Relaxed structures: InP/In0.1875Al0.3125Ga0.5As0.8125P0.1875 on InP(110)

Each layer is strained to the substrate's lattice, and an alloy is one quasirandom cell.

Bulk In0.1875Al0.3125Ga0.5As0.8125P0.1875, strained in its (110) plane (5 Al, 13 As, 8 Ga, 3 In and 3 P atoms), relaxed in r2SCAN+rVV10:
32
Lattice="8.3226 0 0 0 11.77 0 0 0 7.9237" pbc="T T T"
Al 4.136 0.046 0.907
As 6.236 4.538 0.893
Al 4.134 5.91 0.92
As 6.219 10.409 0.884
Al 0.022 11.744 0.947
As 2.087 4.431 0.971
Ga 0.03 5.852 0.952
As 2.098 10.29 0.958
As 4.066 1.503 2.882
In 6.248 8.779 2.941
As 0.091 1.409 2.976
Al 2.069 2.951 2.963
In 6.253 2.981 3.002
As 0.084 7.251 2.97
As 4.072 7.28 2.979
Ga 2.071 8.774 2.959
In 4.133 0.004 5.019
As 2.091 4.41 4.979
Ga 8.303 5.823 5.003
Ga 4.174 5.876 5.03
As 2.005 10.204 4.974
As 6.329 10.313 5.042
Ga 0.039 11.742 5.003
P 6.226 4.511 5.059
As 0.003 1.53 6.936
Ga 2.114 2.92 6.946
Al 6.207 2.98 6.909
As 0.002 7.362 6.944
P 4.16 7.377 6.933
Ga 2.113 8.735 6.94
Ga 6.213 8.773 6.947
P 4.165 1.611 7.012

A superlattice of the two layers (10 Al, 26 As, 16 Ga, 38 In and 38 P atoms), relaxed in r2SCAN:
128
Lattice="8.3226 0 0 0 11.77 0 0 0 32.4928" pbc="T T T"
P 2.103 10.211 0.939
P 2.094 4.344 0.992
P 6.233 4.336 0.993
In 4.166 5.86 0.987
P 6.224 10.204 0.983
In 8.32 11.691 0.99
In 4.168 11.751 0.997
In 8.322 5.806 1.054
P 0.002 1.382 3.092
P 4.159 1.386 3.121
In 2.084 2.868 3.082
In 6.239 2.861 3.084
P 0.003 7.296 3.119
P 4.158 7.286 3.1
In 2.087 8.775 3.068
In 6.236 8.764 3.095
P 2.076 4.337 5.17
P 6.244 4.339 5.166
In 0 5.819 5.194
In 4.158 5.81 5.181
P 2.078 10.224 5.17
P 6.242 10.228 5.182
In 0 11.703 5.189
In 4.159 11.694 5.202
P 4.159 1.401 7.276
P 8.32 1.399 7.275
In 2.078 2.873 7.259
In 6.24 2.874 7.255
P 4.159 7.279 7.268
P 8.32 7.282 7.28
In 2.078 8.754 7.256
In 6.239 8.754 7.26
P 2.078 4.34 9.344
P 6.239 4.343 9.339
P 2.078 10.223 9.343
P 6.238 10.227 9.339
In 4.157 5.814 9.359
In 8.321 5.813 9.362
In 4.157 11.699 9.357
In 8.321 11.699 9.361
P 4.158 1.398 11.441
In 2.077 2.872 11.426
In 6.239 2.871 11.418
In 2.077 8.752 11.426
In 6.239 8.75 11.412
P 8.319 1.395 11.452
P 4.158 7.276 11.453
P 8.319 7.277 11.45
P 2.077 4.342 13.508
P 6.24 4.329 13.505
In 8.316 5.814 13.544
P 2.078 10.226 13.505
P 6.24 10.216 13.488
In 4.162 11.694 13.522
In 8.317 11.697 13.543
In 4.162 5.813 13.551
P 4.15 1.376 15.628
In 2.078 2.875 15.587
In 6.24 2.87 15.597
P 0.006 7.286 15.643
In 2.079 8.777 15.599
In 6.239 8.772 15.585
P 0.007 1.378 15.661
P 4.151 7.278 15.662
Al 0.027 0.047 17.62
Al 4.128 0.05 17.582
As 6.246 4.62 17.578
Ga 0.034 5.929 17.577
Al 4.128 5.931 17.606
As 6.239 10.505 17.58
As 2.075 4.505 17.659
As 2.078 10.381 17.699
As 4.07 1.587 19.504
As 0.092 1.493 19.634
Al 2.067 3.021 19.633
As 0.083 7.314 19.612
As 4.073 7.345 19.636
Ga 2.065 8.828 19.645
In 6.253 8.839 19.602
In 6.26 3.053 19.672
In 4.137 0.082 21.65
As 2.097 4.48 21.646
As 2.009 10.277 21.644
Ga 0.039 0.04 21.654
P 6.225 4.581 21.73
Ga 4.179 5.948 21.69
Ga 8.304 5.886 21.651
As 6.328 10.382 21.702
As 0.004 1.599 23.587
Ga 2.117 2.989 23.612
Al 6.207 3.049 23.578
As 0.005 7.433 23.591
P 4.162 7.45 23.591
Ga 2.116 8.81 23.61
Ga 6.214 8.845 23.614
P 4.167 1.676 23.659
Al 0.023 0.047 25.521
Al 4.14 0.118 25.483
As 6.237 4.606 25.488
Ga 0.031 5.924 25.525
Al 4.138 5.981 25.497
As 2.099 10.366 25.548
As 6.223 10.479 25.481
As 2.09 4.504 25.56
As 0.094 1.485 27.543
As 4.068 1.579 27.455
As 0.083 7.328 27.542
As 4.075 7.359 27.543
Ga 2.072 8.848 27.548
Al 2.072 3.025 27.554
In 6.255 3.054 27.607
In 6.25 8.862 27.557
Ga 0.043 0.05 29.566
In 4.13 0.085 29.594
As 2.096 4.487 29.573
Ga 8.307 5.897 29.569
Ga 4.177 5.954 29.585
As 2.006 10.281 29.566
P 6.227 4.595 29.668
As 6.328 10.402 29.67
As 8.321 1.632 31.458
Ga 2.12 2.993 31.545
Al 6.205 3.047 31.51
As 8.322 7.44 31.488
P 4.17 7.467 31.451
Ga 2.117 8.794 31.522
P 4.172 1.708 31.563
Ga 6.215 8.824 31.552
